Relaxed structures from a DFT study of a Si dangling bond (backed by two N and one O) near the interface of Si2N2O on Si(001)

They can include metastable forms and reference structures, such as a clean host or a free molecule. Learned potentials proposed many of the starting structures, and made any amorphous part.

A reaction's end (FH9N50O25Si161), relaxed in r2SCAN:
246
Lattice="11.5491 0 0 0 11.5491 0 -0.0578 0.2343 28.0609" pbc="T T T"
O 7.343 7.487 0.122
N 11.329 0.214 0.172
N 3.507 3.326 0.358
Si 9.501 3.901 0.735
Si 6.536 11.479 0.677
Si 1.385 0.325 0.896
Si 5.105 3.696 0.921
Si 5.875 7.634 0.878
Si 1.371 7.764 0.907
Si 9.703 0.088 0.989
Si 10.483 7.804 0.994
Si 2.083 4.014 1.144
Si 1.901 9.803 2.042
Si 5.819 1.808 2.106
Si 9.625 5.868 2.081
Si 5.955 9.646 2.107
Si 5.581 5.707 2.188
Si 9.53 2.052 2.257
Si 9.758 9.668 2.256
Si 1.675 2.079 2.413
Si 1.924 5.976 2.364
Si 7.644 5.813 3.445
Si 3.895 9.757 3.385
Si 3.81 1.914 3.485
Si 7.626 1.985 3.593
Si 11.476 5.774 3.598
Si 7.785 9.614 3.572
Si 0.094 9.745 3.619
Si 11.364 2.039 3.746
Si 3.825 5.926 3.694
Si 3.829 0.046 4.888
Si 3.833 3.878 4.87
Si 7.671 3.936 4.895
Si 7.681 7.701 4.914
Si 11.535 7.763 4.918
Si 3.866 7.894 4.918
Si 7.698 11.578 4.913
Si 11.513 0.072 5.015
Si 11.476 3.946 5.049
Si 5.743 3.937 6.248
Si 1.926 0.072 6.298
Si 5.757 0.06 6.258
Si 1.928 3.895 6.271
Si 9.541 3.936 6.336
Si 9.604 7.748 6.297
Si 1.924 7.785 6.274
Si 5.769 7.801 6.301
Si 9.578 11.594 6.335
Si 5.761 2.01 7.608
Si 1.939 5.827 7.612
Si 5.735 5.841 7.637
Si 1.921 1.998 7.652
Si 9.58 1.996 7.665
Si 9.586 5.84 7.69
Si 1.899 9.699 7.657
Si 5.762 9.723 7.665
Si 9.576 9.675 7.685
Si 3.847 2.026 8.991
Si 7.656 2.008 9.013
Si 11.528 2.003 8.995
Si 0.01 5.802 8.981
Si 3.822 5.82 9.014
Si 7.649 5.835 9.028
Si 3.829 9.716 9.021
Si 11.529 9.692 9.02
Si 7.657 9.722 9.055
Si 0.004 7.723 10.322
Si 3.824 7.756 10.333
Si -0.019 0.096 10.361
Si 3.836 0.13 10.363
Si 7.659 0.121 10.407
Si -0.006 3.901 10.396
Si 3.817 3.907 10.415
Si 7.66 3.904 10.412
Si 7.643 7.765 10.36
Si 9.613 7.731 11.636
Si 9.614 0.11 11.726
Si 1.912 0.169 11.719
Si 5.719 7.729 11.71
Si 1.916 7.762 11.695
Si 5.725 0.133 11.77
Si 1.894 3.902 11.813
Si 5.732 3.886 11.79
Si 9.612 3.897 11.761
Si 1.905 9.748 12.95
Si 9.624 9.659 12.945
Si 5.693 9.683 12.984
Si 5.745 5.818 13.116
Si 1.921 5.874 13.115
Si 9.574 5.862 13.058
Si 9.656 1.986 13.176
Si 1.889 2.002 13.259
Si 5.718 2.016 13.253
Si 7.665 9.553 14.201
Si 3.771 9.704 14.337
Si 0 9.832 14.275
Si 11.491 5.995 14.389
Si 7.731 1.949 14.522
Si 3.849 5.803 14.511
Si 7.676 5.782 14.468
Si 3.787 1.989 14.707
Si 11.516 2.048 14.688
Si 7.655 11.381 15.588
Si 3.774 7.81 15.716
Si 7.594 7.758 15.725
Si -0.021 8.004 15.661
Si 7.82 3.896 15.903
Si -0.004 4.194 15.852
Si 3.794 11.447 15.911
Si 11.436 11.503 15.934
Si 3.805 4.003 16.088
Si 9.553 8.24 16.89
Si 5.845 10.697 16.891
Si 1.852 7.87 17.078
Si 5.648 8.18 17.056
Si 5.897 3.671 17.225
Si 9.364 11.143 17.157
Si 9.731 4.434 17.324
Si 1.797 4.644 17.327
Si 1.819 11.109 17.256
O 9.285 1.027 18.004
N 1.693 6.305 18.023
N 1.901 9.45 17.978
N 9.101 9.612 18.031
N 6.089 2.197 18.263
H 10.061 3.371 18.297
Si 9.76 6.605 18.448
O 5.306 7.268 18.422
O 1.482 3.51 18.494
N 1.918 0.662 18.604
N 6.304 4.696 18.622
Si 6.159 0.499 18.721
N 8.247 7.186 19.063
Si 1.71 2.208 19.421
Si 5.49 5.977 19.413
Si 8.846 1.465 19.492
Si 6.636 3.27 19.509
Si 8.297 8.874 19.457
N 11.03 7.082 19.601
N 4.855 11.223 19.596
Si 3.311 0.35 19.702
Si 1.109 6.565 19.671
Si 1.661 9.458 19.684
N 7.499 0.475 19.875
H 7.941 6.703 19.904
O 6.806 9.39 19.923
N 3.357 2.054 19.962
N 8.23 3.018 19.989
N 4.091 5.136 19.983
O 0.092 9.67 20.053
N 2.111 7.911 20.335
O 10.116 1.164 20.453
N 2.53 10.631 20.603
Si 4.102 3.416 20.654
Si 10.84 8.407 20.708
Si 5.503 10.016 20.736
O 5.692 3.121 20.839
N 1.321 5.326 20.783
O 6.246 6.471 20.822
N 0.788 2.495 20.94
N 9.234 8.845 20.908
Si 2.986 5.476 21.233
N 4.725 8.595 21.431
F 9.078 6.05 21.528
Si 7.491 0.323 21.592
Si 10.833 2.059 21.606
Si 8.409 3.245 21.709
O 10.018 3.473 21.827
Si 1.322 3.911 21.781
Si 3.074 8.128 21.802
N 3.04 3.882 21.868
N 6.022 11.123 21.985
Si 5.899 7.452 22.092
H 7.577 4.324 22.212
O 11.499 8.152 22.18
Si 2.419 10.777 22.275
N 8.706 10.969 22.348
H 8.639 6.091 22.363
N 8.024 1.746 22.502
N 3.065 6.579 22.514
Si 8.691 9.29 22.464
N 7.191 8.434 22.735
O 3.61 11.719 22.737
O 1.071 11.422 22.836
N 2.579 9.254 22.978
Si 5.135 0.314 23.218
N 10.745 1.406 23.227
Si 9.128 0.703 23.418
N 5.167 2.027 23.379
H 6.045 2.527 23.405
N 0.802 4.265 23.442
N 5.393 6.379 23.464
Si 11.097 8.066 23.748
H 6.852 8.712 23.658
Si 0.808 1.075 23.894
O 7.977 6.06 23.9
N 9.733 9.119 23.908
N 2.196 2.118 23.959
Si 3.778 5.967 23.988
N 10.528 6.5 24.003
Si 3.873 2.596 24.297
N 3.498 4.307 24.437
Si 11.32 5.094 24.444
Si 6.525 5.962 24.621
Si 2.196 9.357 24.636
Si 1.891 3.67 24.667
N 0.884 8.211 24.842
N 5.414 11.348 24.815
Si 9.227 5.927 24.902
H 1.784 10.693 24.945
N 8.517 11.552 24.916
N 9.88 4.337 25.046
H 5.241 10.398 25.116
O 6.575 4.465 25.233
Si 9.21 10.023 25.278
N 3.214 6.779 25.409
O 0.571 0.706 25.46
O 3.462 9.294 25.726
O 6.439 7.11 25.778
N 0.673 5.53 25.893
Si 1.515 6.981 25.877
N 4.126 2.066 25.967
Si 5.416 0.963 26.071
N 6.862 1.945 26.149
O 8.087 9.172 26.11
N 9.794 1.718 26.334
N 1.633 3.235 26.336
O 8.896 6.654 26.307
O 10.421 10.472 26.279
Si 8.254 0.965 26.376
Si 10.981 0.459 26.548
Si 9.768 3.407 26.469
Si 6.882 3.61 26.608
Si 7.691 7.702 26.63
Si 3.554 7.946 26.645
Si 2.943 2.426 27.144
Si 0.801 4.412 27.267
N 8.374 3.862 27.382
N 1.994 7.676 27.39
O 5.445 11.646 27.461
O 5.785 4.235 27.577
H 10.022 8.192 27.644
N 10.795 3.964 27.714
O 4.717 8.03 27.729
O 2.408 1.007 27.79
N 8.139 0.274 28.011

A reaction's end (FH9N50O25Si161), relaxed in r2SCAN:
246
Lattice="11.5491 0 0 0 11.5491 0 -0.0578 0.2343 28.0609" pbc="T T T"
O 7.364 7.524 0.13
N 11.325 0.236 0.169
N 3.504 3.329 0.363
Si 9.494 3.934 0.741
Si 6.533 11.485 0.666
Si 1.379 0.339 0.895
Si 5.895 7.647 0.888
Si 1.38 7.782 0.916
Si 9.697 0.106 0.984
Si 5.092 3.697 0.962
Si 10.49 7.827 1.002
Si 2.083 4.028 1.147
Si 1.9 9.82 2.049
Si 5.807 1.8 2.117
Si 9.622 5.892 2.089
Si 5.961 9.658 2.113
Si 5.581 5.72 2.204
Si 9.52 2.069 2.252
Si 9.759 9.688 2.261
Si 1.668 2.091 2.414
Si 1.928 5.988 2.37
Si 3.897 9.767 3.388
Si 3.801 1.915 3.492
Si 7.643 5.822 3.454
Si 7.621 1.988 3.595
Si 11.476 5.783 3.6
Si 7.788 9.624 3.577
Si 0.094 9.757 3.624
Si 11.355 2.045 3.743
Si 3.824 5.938 3.704
Si 3.824 0.049 4.895
Si 3.831 3.883 4.87
Si 7.67 3.938 4.896
Si 7.68 7.709 4.918
Si 11.533 7.771 4.92
Si 3.863 7.905 4.924
Si 7.698 11.584 4.917
Si 11.511 0.082 5.018
Si 11.474 3.951 5.047
Si 5.742 3.936 6.249
Si 1.922 0.073 6.302
Si 5.756 0.062 6.26
Si 1.925 3.893 6.269
Si 9.539 3.934 6.335
Si 9.603 7.749 6.299
Si 1.921 7.788 6.277
Si 5.767 7.804 6.304
Si 9.577 11.596 6.339
Si 5.76 2.009 7.61
Si 1.937 5.824 7.609
Si 5.733 5.839 7.636
Si 1.92 1.998 7.653
Si 9.579 1.995 7.666
Si 9.584 5.837 7.688
Si 1.895 9.698 7.659
Si 5.76 9.724 7.666
Si 9.574 9.674 7.686
Si 3.846 2.019 8.993
Si 7.655 2.003 9.014
Si 11.527 1.996 8.994
Si 0.008 5.794 8.977
Si 3.82 5.811 9.01
Si 7.647 5.828 9.025
Si 3.827 9.711 9.02
Si 11.526 9.686 9.02
Si 7.656 9.717 9.055
Si 0.002 7.714 10.315
Si 3.823 7.746 10.326
Si -0.021 0.088 10.36
Si 3.835 0.121 10.364
Si 7.658 0.114 10.407
Si -0.008 3.893 10.394
Si 3.816 3.899 10.415
Si 7.66 3.897 10.412
Si 7.641 7.757 10.355
Si 9.612 7.717 11.628
Si 9.613 0.097 11.724
Si 1.909 0.155 11.717
Si 1.914 7.747 11.684
Si 5.717 7.713 11.704
Si 5.725 0.118 11.771
Si 1.891 3.889 11.809
Si 5.732 3.872 11.789
Si 9.611 3.884 11.759
Si 9.624 9.642 12.938
Si 1.902 9.729 12.94
Si 5.691 9.663 12.98
Si 5.745 5.804 13.112
Si 9.574 5.85 13.052
Si 1.918 5.862 13.106
Si 9.655 1.971 13.174
Si 1.885 1.986 13.255
Si 5.719 2 13.253
Si 7.667 9.521 14.193
Si 3.765 9.684 14.327
Si 0 9.806 14.267
Si 11.492 5.98 14.382
Si 7.733 1.923 14.523
Si 3.844 5.789 14.499
Si 7.678 5.76 14.462
Si 3.783 1.974 14.7
Si 11.514 2.026 14.687
Si 7.655 11.345 15.578
Si 7.6 7.73 15.725
Si 3.769 7.79 15.708
Si -0.021 7.982 15.662
Si -0.001 4.179 15.842
Si 7.823 3.874 15.898
Si 3.786 11.428 15.896
Si 11.437 11.472 15.924
Si 3.796 3.992 16.074
Si 9.557 8.196 16.906
Si 5.834 10.664 16.864
Si 5.645 8.154 17.044
Si 1.853 7.855 17.079
Si 9.365 11.085 17.142
Si 5.886 3.657 17.198
Si 1.818 11.091 17.248
Si 9.741 4.402 17.32
Si 1.793 4.637 17.322
O 9.306 0.99 17.953
N 1.688 6.295 18.029
N 1.904 9.434 17.977
N 9.099 9.566 18.046
N 6.071 2.167 18.22
H 10.096 3.329 18.272
O 5.31 7.246 18.412
O 1.481 3.5 18.486
Si 9.774 6.562 18.469
N 1.917 0.649 18.592
N 6.289 4.671 18.608
Si 6.145 0.467 18.681
N 8.258 7.128 19.091
Si 8.854 1.424 19.433
Si 1.717 2.196 19.408
Si 5.494 5.962 19.413
Si 6.62 3.231 19.466
Si 8.296 8.825 19.474
N 4.85 11.196 19.578
Si 3.31 0.333 19.693
Si 1.12 6.546 19.686
N 11.024 7.032 19.651
Si 1.654 9.446 19.682
N 7.508 0.429 19.809
N 3.358 2.039 19.95
N 8.231 2.983 19.899
H 7.915 6.649 19.919
O 6.81 9.362 19.927
N 4.104 5.119 19.996
O 0.074 9.646 20.02
N 2.105 7.904 20.343
O 10.132 1.159 20.399
Si 4.107 3.395 20.649
N 2.517 10.625 20.599
Si 10.848 8.393 20.723
Si 5.497 9.993 20.729
O 5.694 3.062 20.804
N 1.343 5.306 20.79
O 6.248 6.48 20.813
N 0.806 2.485 20.933
N 9.226 8.764 20.94
Si 3.005 5.46 21.251
N 4.724 8.581 21.43
Si 7.496 0.281 21.524
Si 10.845 2.048 21.562
Si 8.439 3.187 21.591
O 10.021 3.473 21.752
Si 1.341 3.894 21.793
Si 3.077 8.123 21.811
N 3.059 3.861 21.877
N 6.019 11.127 21.958
F 7.62 4.436 22.068
Si 5.907 7.439 22.105
O -0.021 8.216 22.194
Si 2.424 10.779 22.274
N 8.708 10.947 22.315
N 8.03 1.717 22.373
N 3.064 6.574 22.523
Si 8.684 9.269 22.482
N 7.173 8.454 22.747
O 3.616 11.729 22.717
O 1.072 11.424 22.832
N 2.598 9.261 22.986
Si 5.144 0.332 23.198
N 10.734 1.414 23.186
H 5.989 2.609 23.263
Si 9.118 0.704 23.367
N 5.162 2.044 23.374
N 0.798 4.272 23.441
N 5.394 6.396 23.483
H 6.808 8.759 23.651
Si 11.114 8.114 23.762
Si 0.799 1.085 23.878
N 9.73 9.145 23.925
N 2.185 2.128 23.956
Si 3.785 5.979 24.004
O 7.968 6.087 23.96
N 10.552 6.542 23.97
Si 3.867 2.612 24.295
H 7.881 2.874 24.294
H 8.509 3.264 24.287
N 3.485 4.319 24.445
Si 11.35 5.15 24.443
Si 2.225 9.388 24.646
Si 1.88 3.678 24.674
Si 6.527 5.995 24.653
N 5.42 11.376 24.8
Si 9.245 5.998 24.892
N 0.897 8.26 24.862
H 1.843 10.74 24.933
N 8.51 11.607 24.888
N 9.936 4.425 25.091
H 5.259 10.423 25.1
O 6.475 4.512 25.293
Si 9.187 10.069 25.275
O 0.544 0.718 25.439
N 3.229 6.81 25.416
O 3.484 9.321 25.742
O 6.434 7.152 25.808
N 0.709 5.564 25.891
Si 1.534 7.021 25.888
N 4.111 2.071 25.963
Si 5.407 0.976 26.075
O 8.052 9.236 26.106
N 6.837 1.97 26.198
N 9.789 1.766 26.339
N 1.618 3.245 26.343
O 8.941 6.751 26.3
O 10.387 10.517 26.286
Si 8.249 1.009 26.372
Si 10.968 0.497 26.546
Si 9.781 3.459 26.481
Si 6.863 3.646 26.635
Si 7.699 7.752 26.63
Si 3.575 7.97 26.658
Si 2.933 2.436 27.146
Si 0.806 4.441 27.27
N 8.375 3.912 27.374
N 2.012 7.706 27.402
O 5.435 11.638 27.454
O 5.801 4.257 27.647
N 10.801 4.003 27.735
H 10.036 8.232 27.654
O 2.401 1.014 27.787
O 4.727 8.048 27.751
N 8.138 0.291 28.001

A reaction's end (FH9N50O25Si161), relaxed in r2SCAN:
246
Lattice="11.5491 0 0 0 11.5491 0 -0.0578 0.2343 28.0609" pbc="T T T"
N 11.326 0.256 0.166
O 7.383 7.541 0.155
N 3.497 3.349 0.367
Si 9.496 3.924 0.718
Si 6.538 11.51 0.671
Si 1.382 0.356 0.89
Si 5.89 7.653 0.877
Si 1.355 7.787 0.929
Si 9.7 0.118 0.979
Si 5.091 3.707 0.952
Si 10.474 7.823 1.011
Si 2.067 4.04 1.138
Si 1.894 9.83 2.044
Si 5.81 1.817 2.123
Si 9.623 5.878 2.085
Si 5.954 9.668 2.101
Si 5.586 5.726 2.195
Si 9.524 2.076 2.251
Si 9.752 9.696 2.254
Si 1.669 2.103 2.413
Si 1.921 5.992 2.373
Si 3.893 9.773 3.382
Si 3.801 1.924 3.492
Si 7.645 5.82 3.452
Si 7.626 1.998 3.597
Si 11.473 5.782 3.604
Si 7.781 9.631 3.57
Si 0.088 9.762 3.619
Si 11.358 2.05 3.743
Si 3.826 5.939 3.696
Si 3.824 0.054 4.892
Si 3.834 3.889 4.871
Si 7.673 3.944 4.902
Si 7.683 7.713 4.912
Si 11.533 7.775 4.917
Si 3.865 7.907 4.917
Si 7.698 11.589 4.915
Si 11.51 0.085 5.017
Si 11.476 3.952 5.052
Si 1.924 0.076 6.301
Si 5.756 0.066 6.258
Si 1.929 3.897 6.272
Si 5.744 3.939 6.252
Si 9.543 3.937 6.341
Si 1.924 7.791 6.273
Si 5.769 7.807 6.299
Si 9.604 7.754 6.298
Si 9.578 11.599 6.339
Si 5.762 2.011 7.612
Si 1.941 5.829 7.61
Si 5.737 5.844 7.635
Si 1.924 1.999 7.656
Si 9.583 1.996 7.671
Si 9.589 5.843 7.69
Si 1.9 9.701 7.658
Si 5.764 9.727 7.663
Si 9.578 9.678 7.687
Si -0.016 1.997 9.001
Si 3.849 2.019 8.997
Si 7.658 2.004 9.017
Si 0.014 5.798 8.981
Si 3.825 5.814 9.012
Si 7.651 5.831 9.025
Si -0.017 9.69 9.021
Si 3.832 9.713 9.02
Si 7.659 9.72 9.054
Si 0.011 7.719 10.318
Si 3.831 7.75 10.328
Si -0.013 0.089 10.369
Si 3.841 0.121 10.37
Si 7.663 0.114 10.41
Si 0 3.896 10.399
Si 3.822 3.901 10.417
Si 7.665 3.899 10.412
Si 7.646 7.76 10.355
Si 9.618 7.722 11.626
Si 9.617 0.098 11.729
Si 1.919 0.152 11.73
Si 5.725 7.716 11.706
Si 1.924 7.75 11.689
Si 5.732 0.118 11.777
Si 1.9 3.89 11.816
Si 5.739 3.874 11.792
Si 9.616 3.886 11.761
Si 9.629 9.642 12.943
Si 9.583 5.856 13.048
Si 1.916 9.725 12.957
Si 5.702 9.662 12.987
Si 5.753 5.807 13.114
Si 1.931 5.866 13.111
Si 9.661 1.974 13.178
Si 1.897 1.988 13.264
Si 5.727 2.002 13.257
Si 7.674 9.524 14.205
Si 3.784 9.676 14.345
Si 0.004 9.801 14.273
Si 11.5 5.981 14.379
Si 7.74 1.929 14.53
Si 3.859 5.79 14.509
Si 7.69 5.771 14.459
Si -0.028 2.028 14.69
Si 3.798 1.975 14.711
Si 7.666 11.35 15.588
Si 7.602 7.73 15.738
Si 3.79 7.782 15.734
Si -0.02 7.976 15.669
Si 0.007 4.183 15.838
Si 7.84 3.89 15.892
Si 3.806 11.426 15.906
Si 11.446 11.47 15.925
Si 3.813 3.996 16.086
Si 9.559 8.19 16.919
Si 5.854 10.665 16.888
Si 1.858 7.847 17.08
Si 5.661 8.153 17.086
Si 5.916 3.681 17.205
Si 1.83 11.083 17.241
Si 9.378 11.088 17.15
Si 9.751 4.407 17.321
Si 1.8 4.631 17.32
O 9.319 0.98 17.977
N 1.691 6.287 18.031
N 1.913 9.427 17.97
N 9.105 9.567 18.051
N 6.136 2.176 18.183
H 10.11 3.321 18.254
O 1.484 3.485 18.474
Si 9.767 6.561 18.489
O 5.353 7.259 18.482
N 1.925 0.633 18.585
N 6.338 4.679 18.636
Si 6.171 0.489 18.693
N 8.261 7.136 19.141
Si 1.733 2.182 19.393
Si 8.884 1.427 19.459
Si 6.682 3.212 19.453
Si 5.527 5.953 19.45
Si 8.308 8.847 19.488
N 4.87 11.214 19.582
Si 3.32 0.325 19.686
Si 1.123 6.538 19.688
N 11.025 7.029 19.661
Si 1.664 9.444 19.674
N 7.512 0.475 19.851
N 3.377 2.029 19.916
N 8.291 2.997 19.912
O 6.825 9.382 19.94
N 4.144 5.094 20.009
H 7.966 6.677 19.999
O 0.086 9.645 20.015
N 2.113 7.899 20.331
O 10.156 1.121 20.418
Si 4.134 3.359 20.644
N 2.528 10.618 20.596
O 5.715 2.969 20.739
Si 10.855 8.4 20.724
Si 5.524 10.039 20.739
N 1.361 5.286 20.775
N 0.85 2.441 20.923
N 9.242 8.812 20.947
O 6.228 6.424 20.958
Si 3.021 5.43 21.246
N 4.726 8.627 21.421
Si 7.498 0.381 21.575
Si 10.892 2.012 21.561
Si 8.531 3.292 21.611
O 10.143 3.468 21.709
Si 1.348 3.869 21.777
Si 3.079 8.121 21.794
N 3.068 3.831 21.859
H 7.976 4.575 21.986
H 6.116 5.072 22.009
N 6.037 11.169 21.974
Si 5.888 7.551 22.177
O -0.014 8.202 22.188
Si 2.421 10.762 22.273
N 8.721 11.026 22.324
N 8.068 1.829 22.452
N 3.091 6.564 22.494
Si 8.699 9.345 22.478
F 5.914 4.424 22.674
O 3.618 11.693 22.733
N 7.181 8.548 22.761
O 1.084 11.43 22.836
N 2.578 9.238 22.981
Si 5.135 0.308 23.231
N 10.771 1.425 23.204
H 6.026 2.539 23.303
Si 9.144 0.758 23.4
N 5.175 2.007 23.402
N 0.807 4.272 23.429
N 5.341 6.657 23.615
Si 11.09 8.089 23.746
H 6.847 8.845 23.679
Si 0.832 1.094 23.889
O 7.906 6.121 23.901
N 10.51 6.513 23.923
N 9.741 9.162 23.907
N 2.212 2.14 23.954
Si 3.769 6.028 24.017
Si 3.892 2.633 24.291
N 3.506 4.345 24.421
Si 11.302 5.114 24.41
Si 2.189 9.36 24.64
Si 1.9 3.697 24.657
Si 6.497 6.058 24.683
Si 9.192 5.969 24.829
N 5.409 11.348 24.831
N 0.86 8.234 24.854
H 1.788 10.704 24.929
N 8.52 11.598 24.893
N 9.849 4.371 25.002
H 5.207 10.412 25.157
O 6.513 4.552 25.285
Si 9.217 10.071 25.276
N 3.165 6.792 25.439
O 0.58 0.743 25.455
O 3.444 9.303 25.743
N 0.632 5.557 25.875
Si 1.477 7.004 25.896
O 6.455 7.156 25.885
N 4.129 2.102 25.965
Si 5.419 0.998 26.06
N 6.862 1.988 26.133
O 8.111 9.223 26.129
N 9.794 1.764 26.313
N 1.642 3.275 26.327
O 8.944 6.713 26.259
O 10.426 10.524 26.272
Si 8.254 1.01 26.36
Si 9.752 3.458 26.439
Si 10.983 0.51 26.54
Si 6.865 3.654 26.61
Si 7.745 7.746 26.66
Si 3.528 7.958 26.671
Si 2.945 2.458 27.141
Si 0.789 4.441 27.25
N 8.367 3.905 27.367
N 1.962 7.698 27.409
O 5.444 11.692 27.46
O 5.787 4.234 27.623
N 10.784 3.993 27.691
H 10.028 8.208 27.656
O 2.402 1.038 27.783
O 4.696 8.033 27.754
N 8.139 0.314 27.998

A reaction's end (FH9N50O25Si161), relaxed in r2SCAN:
246
Lattice="11.5491 0 0 0 11.5491 0 -0.0578 0.2343 28.0609" pbc="T T T"
O 7.364 7.503 0.142
N 11.327 0.227 0.178
N 3.506 3.333 0.363
Si 9.496 3.908 0.725
Si 6.539 11.485 0.677
Si 1.383 0.332 0.901
Si 5.108 3.703 0.916
Si 5.889 7.642 0.886
Si 1.369 7.769 0.914
Si 9.701 0.097 0.993
Si 10.483 7.813 1.001
Si 2.08 4.022 1.146
Si 1.899 9.809 2.045
Si 5.818 1.815 2.103
Si 9.623 5.872 2.078
Si 5.959 9.654 2.112
Si 5.587 5.711 2.188
Si 9.527 2.063 2.255
Si 9.757 9.676 2.261
Si 1.673 2.087 2.416
Si 1.924 5.981 2.369
Si 7.645 5.815 3.446
Si 3.896 9.762 3.385
Si 3.81 1.92 3.483
Si 7.625 1.991 3.592
Si 11.472 5.777 3.598
Si 7.785 9.621 3.576
Si 0.093 9.751 3.622
Si 11.36 2.045 3.744
Si 3.828 5.929 3.692
Si 3.827 0.051 4.886
Si 3.832 3.882 4.869
Si 7.67 3.94 4.896
Si 7.68 7.704 4.914
Si 11.531 7.766 4.917
Si 3.865 7.898 4.915
Si 7.697 11.585 4.913
Si 11.51 0.08 5.014
Si 11.473 3.95 5.05
Si 5.741 3.94 6.249
Si 1.923 0.078 6.293
Si 5.755 0.065 6.256
Si 1.926 3.898 6.269
Si 9.539 3.939 6.338
Si 1.922 7.787 6.269
Si 5.766 7.804 6.3
Si 9.602 7.751 6.297
Si 9.576 11.599 6.336
Si 1.918 2.001 7.65
Si 5.758 2.013 7.608
Si 1.935 5.83 7.609
Si 5.731 5.844 7.636
Si 1.893 9.703 7.648
Si 9.577 1.999 7.667
Si 9.583 5.843 7.69
Si 5.759 9.727 7.661
Si 9.573 9.678 7.683
Si 3.842 2.026 8.989
Si 7.652 2.009 9.013
Si 11.526 2.004 8.995
Si 0.008 5.803 8.981
Si 3.818 5.821 9.011
Si 7.645 5.837 9.027
Si 3.821 9.72 9.009
Si 11.527 9.694 9.016
Si 7.653 9.724 9.051
Si 0.002 7.727 10.318
Si 3.815 7.764 10.32
Si -0.021 0.096 10.36
Si 3.829 0.128 10.358
Si 7.655 0.12 10.406
Si -0.009 3.902 10.396
Si 3.81 3.907 10.411
Si 7.655 3.905 10.411
Si 7.638 7.768 10.356
Si 9.61 7.734 11.629
Si 9.611 0.108 11.723
Si 1.909 0.166 11.719
Si 5.706 7.739 11.695
Si 1.914 7.763 11.69
Si 5.718 0.128 11.765
Si 1.89 3.9 11.813
Si 5.725 3.885 11.785
Si 9.607 3.896 11.758
Si 9.622 9.658 12.945
Si 9.569 5.865 13.048
Si 1.905 9.745 12.951
Si 5.69 9.682 12.986
Si 5.72 5.83 13.092
Si 1.917 5.875 13.111
Si 5.707 2.009 13.244
Si 9.651 1.983 13.172
Si 1.885 1.997 13.26
Si 7.665 9.554 14.205
Si 3.768 9.7 14.34
Si 0 9.823 14.276
Si 7.648 5.803 14.426
Si 11.488 5.992 14.381
Si 7.718 1.94 14.509
Si 3.842 5.801 14.511
Si 3.784 1.986 14.709
Si 11.51 2.038 14.686
Si 7.657 11.378 15.598
Si 3.771 7.804 15.72
Si 7.593 7.754 15.723
Si -0.021 7.995 15.664
Si 7.772 3.917 15.833
Si -0.01 4.188 15.838
Si 3.794 11.443 15.914
Si 11.438 11.49 15.937
Si 3.8 4 16.094
Si 9.554 8.222 16.899
Si 5.845 10.69 16.896
Si 1.851 7.862 17.085
Si 5.648 8.173 17.058
Si 5.901 3.672 17.225
Si 9.666 4.441 17.224
Si 9.37 11.112 17.166
Si 1.786 4.638 17.328
Si 1.822 11.103 17.26
O 9.318 0.987 18.022
N 1.691 6.297 18.033
N 1.902 9.443 17.983
N 9.101 9.584 18.049
H 9.87 3.276 18.093
N 6.12 2.189 18.25
Si 9.769 6.58 18.445
O 5.322 7.255 18.422
O 1.477 3.496 18.494
N 1.925 0.655 18.609
N 6.328 4.688 18.628
Si 6.167 0.491 18.725
N 8.264 7.146 19.09
Si 1.724 2.199 19.427
Si 5.515 5.974 19.425
Si 8.868 1.443 19.497
Si 6.659 3.256 19.504
H 10.994 4.226 19.497
Si 8.302 8.841 19.479
N 11.03 7.052 19.63
N 4.865 11.216 19.607
Si 3.32 0.341 19.709
Si 1.125 6.554 19.69
Si 1.658 9.454 19.689
N 7.511 0.468 19.88
H 7.928 6.663 19.919
O 6.818 9.383 19.927
N 3.369 2.05 19.959
N 8.258 3.003 19.99
H 10.58 4.507 20.036
N 4.125 5.125 20.001
O 0.082 9.661 20.041
N 2.113 7.911 20.344
O 10.136 1.171 20.471
N 2.526 10.628 20.607
Si 4.127 3.402 20.66
Si 10.851 8.398 20.719
Si 5.514 10.005 20.749
O 5.712 3.077 20.825
N 1.367 5.317 20.8
O 6.266 6.492 20.827
N 9.231 8.779 20.943
N 0.815 2.487 20.961
Si 3.025 5.468 21.254
N 4.731 8.59 21.437
Si 7.498 0.312 21.597
Si 10.864 2.05 21.63
Si 8.444 3.189 21.697
Si 1.363 3.9 21.8
Si 3.084 8.127 21.813
O 10.025 3.458 21.878
N 3.079 3.87 21.885
N 6.029 11.126 21.992
Si 5.915 7.451 22.116
F 7.62 4.438 22.161
O -0.022 8.18 22.187
Si 2.429 10.777 22.281
N 8.726 10.964 22.341
N 8.025 1.741 22.513
N 3.077 6.58 22.527
Si 8.694 9.281 22.487
N 7.168 8.49 22.742
O 3.617 11.736 22.714
O 1.083 11.42 22.85
N 2.599 9.258 22.991
Si 5.136 0.325 23.219
N 10.757 1.393 23.243
Si 9.14 0.69 23.427
N 5.173 2.036 23.389
H 6.046 2.545 23.419
N 0.811 4.257 23.445
N 5.398 6.402 23.492
H 6.784 8.836 23.622
Si 11.111 8.073 23.753
Si 0.824 1.07 23.913
O 7.968 6.172 23.944
N 9.743 9.121 23.922
N 2.203 2.122 23.971
Si 3.791 5.976 24.007
N 10.545 6.502 23.967
Si 3.878 2.606 24.308
Si 11.32 5.096 24.434
N 3.5 4.314 24.452
Si 6.54 5.981 24.643
Si 2.21 9.36 24.648
Si 1.894 3.677 24.683
N 5.402 11.351 24.815
Si 9.229 5.965 24.878
N 0.893 8.219 24.851
N 8.515 11.548 24.917
N 9.873 4.359 25.034
H 1.806 10.7 24.952
H 5.218 10.404 25.119
O 6.582 4.463 25.217
Si 9.207 10.019 25.293
N 3.218 6.784 25.424
O 0.58 0.702 25.475
O 3.47 9.296 25.743
O 6.427 7.081 25.849
N 0.681 5.529 25.883
Si 1.52 6.983 25.884
N 4.129 2.071 25.977
Si 5.417 0.966 26.073
N 6.863 1.946 26.145
O 8.078 9.171 26.113
N 9.794 1.73 26.322
N 1.632 3.234 26.347
O 8.939 6.679 26.313
O 10.414 10.482 26.292
Si 8.256 0.972 26.375
Si 9.763 3.425 26.454
Si 10.978 0.469 26.554
Si 6.88 3.617 26.595
Si 7.706 7.694 26.645
Si 3.559 7.947 26.663
Si 2.944 2.429 27.153
Si 0.798 4.417 27.267
N 8.37 3.87 27.374
N 1.993 7.677 27.399
O 5.449 11.646 27.461
O 5.779 4.234 27.566
N 10.79 3.974 27.705
H 10.029 8.212 27.652
O 2.412 1.01 27.8
O 4.714 8.04 27.754
N 8.142 0.283 28.011
